Relaxed crystal structures

MgHgSn2P4 (I-4), relaxed in HSEsol:
{"group": "I-4", "cell": {"a": 5.858, "c": 11.432}, "sites": [["Mg", "2a", 0, 0, 0], ["Hg", "2c", 0, 0.5, 0.25], ["Sn", "2b", 0, 0, 0.5], ["Sn", "2d", 0, 0.5, 0.75], ["P", "8g", 0.2448, 0.2517, 0.6242]]}

Ag2HgGeSe4 (I-42m), relaxed in r2SCAN:
{"group": "I-42m", "cell": {"a": 5.924, "c": 12.124}, "sites": [["Ag", "4d", 0, 0.5, 0.25], ["Hg", "2a", 0, 0, 0], ["Ge", "2b", 0, 0, 0.5], ["Se", "8i", 0.2267, 0.2267, 0.3805]]}
